Relaxed crystal structures

Cu2GeO3 (Amm2), relaxed in HSE06:
{"group": "Amm2", "cell": {"a": 3.001, "b": 10.888, "c": 5.489}, "sites": [["Ge", "2a", 0, 0, 0.5], ["O", "2b", 0.5, 0, 0.6761], ["O", "4d", 0, 0.1374, 0.3386], ["Cu", "4d", 0, 0.2644, 0.5669]]}

Cu2SiO3 (Cmcm), relaxed in HSE06:
{"group": "Cmcm", "cell": {"a": 8.342, "b": 11.313, "c": 5.327}, "sites": [["Cu", "8d", 0.25, 0.25, 0], ["Si", "4c", 0, 0.0804, 0.25], ["O", "4a", 0, 0, 0], ["O", "8g", 0.1614, 0.1602, 0.25]]}

Cu2GeO3 (Cmc21), relaxed in HSE06:
{"group": "Cmc2_1", "cell": {"a": 7.345, "b": 12.37, "c": 5.345}, "sites": [["Cu", "8b", 0.2577, 0.2513, 0.365], ["Ge", "4a", 0, 0.0767, 0.1666], ["O", "4a", 0, 0.9604, -0.0166], ["O", "8b", 0.1977, 0.1527, 0.1196]]}

Au2SiO3 (Cmcm), relaxed in HSE06:
{"group": "Cmcm", "cell": {"a": 6.627, "b": 12.833, "c": 5.578}, "sites": [["Au", "8d", 0.25, 0.25, 0], ["Si", "4c", 0, 0.0653, 0.25], ["O", "4a", 0, 0, 0], ["O", "8g", 0.2056, 0.1357, 0.25]]}

Cu2GeO3 (Ama2), relaxed in HSE06:
{"group": "Ama2", "cell": {"a": 5.612, "b": 9.539, "c": 8.934}, "sites": [["Cu", "8c", 0.0003, 0.1768, 0.435], ["Ge", "4b", 0.25, 0.0905, 0.1313], ["O", "4a", 0, 0, 0.0672], ["O", "4b", 0.25, 0.1028, 0.3264], ["O", "4b", 0.25, 0.2552, 0.0467]]}

Cu2GeO3 (C2221), relaxed in HSE06:
{"group": "C222_1", "cell": {"a": 7.071, "b": 12.551, "c": 5.418}, "sites": [["Cu", "8c", 0.2378, 0.2485, 0.5729], ["Ge", "4b", 0, 0.0776, 0.25], ["O", "4a", 0.0687, 0, 0], ["O", "8c", 0.1984, 0.1555, 0.3173]]}

Cu2GeO3 (Cm), no spin, relaxed in HSE06:
{"group": "Cm", "cell": {"a": 5.133, "b": 8.906, "c": 6.027, "beta": 106.89}, "sites": [["Ge", "4b", 0, 0.3338, 0], ["Cu", "2a", 0.0674, 0, 0.1991], ["Cu", "2a", 0.5284, 0, 0.5165], ["Cu", "4b", -0.0021, 0.1854, 0.5129], ["O", "2a", 0.4548, 0, 0.1911], ["O", "4b", 0.3711, 0.3063, 0.1892], ["O", "2a", 0.5635, 0, 0.8318], ["O", "4b", 0.6314, 0.3103, 0.8322]]}

Cu2GeO3 (P-1), relaxed in r2SCAN:
{"group": "P-1", "cell": {"a": 2.879, "b": 6.058, "c": 9.05, "alpha": 72.21, "beta": 92.48, "gamma": 76.19}, "sites": [["Ge", "2i", 0.7954, 0.9509, 0.1585], ["O", "2i", 0.7192, 0.1078, 0.2968], ["O", "2i", 0.1758, 0.1572, 0.0296], ["O", "2i", 0.5925, 0.2508, 0.7582], ["Cu", "2i", 0.5682, 0.4296, 0.2576], ["Cu", "1c", 0, 0.5, 0], ["Cu", "1b", 0, 0, 0.5]]}

Cu2SnO3 (P-1), relaxed in r2SCAN:
{"group": "P-1", "cell": {"a": 3.196, "b": 6.212, "c": 9.291, "alpha": 64.48, "beta": 86.34, "gamma": 76.52}, "sites": [["Sn", "2i", 0.7552, 0.9177, 0.1737], ["O", "2i", 0.6354, 0.0542, 0.3325], ["O", "2i", 0.17, 0.1607, 0.0329], ["O", "2i", 0.6596, 0.3083, 0.7368], ["Cu", "2i", 0.4848, 0.381, 0.2772], ["Cu", "1c", 0, 0.5, 0], ["Cu", "1b", 0, 0, 0.5]]}

Ag2GeO3 (P-1), relaxed in r2SCAN:
{"group": "P-1", "cell": {"a": 2.922, "b": 6.556, "c": 8.97, "alpha": 81.73, "beta": 86.86, "gamma": 72.53}, "sites": [["Ge", "2i", 0.7288, 0.9875, 0.1533], ["O", "2i", 0.5733, 0.1543, 0.3004], ["O", "2i", 0.1451, 0.1489, 0.0345], ["O", "2i", 0.6689, 0.1846, 0.7715], ["Ag", "2i", 0.495, 0.479, 0.2787], ["Ag", "1c", 0, 0.5, 0], ["Ag", "1b", 0, 0, 0.5]]}

Cu2GeO3 (P-1), relaxed in r2SCAN:
{"group": "P-1", "cell": {"a": 2.872, "b": 6.033, "c": 8.685, "alpha": 110.17, "beta": 97.14, "gamma": 89.95}, "sites": [["Ge", "2i", 0.8107, 0.0053, 0.1627], ["O", "2i", 0.8788, 0.189, 0.3733], ["O", "2i", 0.2838, 0.1699, 0.0903], ["O", "2i", 0.6842, 0.1852, 0.8254], ["Cu", "2i", 0.6955, 0.5011, 0.8544], ["Cu", "1b", 0, 0, 0.5], ["Cu", "1g", 0, 0.5, 0.5]]}

Cu2GeO3 (Pnma), relaxed in r2SCAN:
{"group": "Pnma", "cell": {"a": 6.043, "b": 2.875, "c": 15.566}, "sites": [["Ge", "4c", 0.9272, 0.75, 0.0829], ["O", "4c", 0.0399, 0.75, 0.188], ["O", "4c", 0.1302, 0.25, 0.0429], ["O", "4c", 0.266, 0.75, 0.903], ["Cu", "4c", 0.5706, 0.75, 0.9192], ["Cu", "4c", 0.8204, 0.75, 0.2703]]}

Cu2GeO3 (C2/c), relaxed in HSE06:
{"group": "C2/c", "cell": {"a": 2.897, "b": 11.716, "c": 17.473, "beta": 94.73}, "sites": [["Ge", "8f", 0.0396, 0.2642, 0.0778], ["O", "8f", 0.082, 0.3753, 0.1469], ["O", "8f", 0.5069, 0.3355, 0.015], ["O", "8f", 0.9402, 0.3164, 0.8827], ["Cu", "8f", 0.0672, 0.5279, 0.1306], ["Cu", "4a", 0, 0, 0], ["Cu", "4e", 0, 0.3661, 0.25]]}

Cu2GeO3 (Cm), relaxed in HSE06:
{"group": "Cm", "cell": {"a": 5.133, "b": 8.906, "c": 6.027, "beta": 106.89}, "sites": [["Cu", "2a", 0, 0, 0], ["Cu", "2a", 0.461, 0, 0.3173], ["Cu", "4b", 0.0306, 0.3145, 0.0036], ["Ge", "4b", 0.0285, 0.1662, 0.5165], ["O", "2a", 0.0736, 0, 0.3254], ["O", "2a", 0.965, 0, 0.6848], ["O", "4b", 0.1574, 0.3063, 0.3273], ["O", "4b", 0.3971, 0.1897, 0.6843]]}
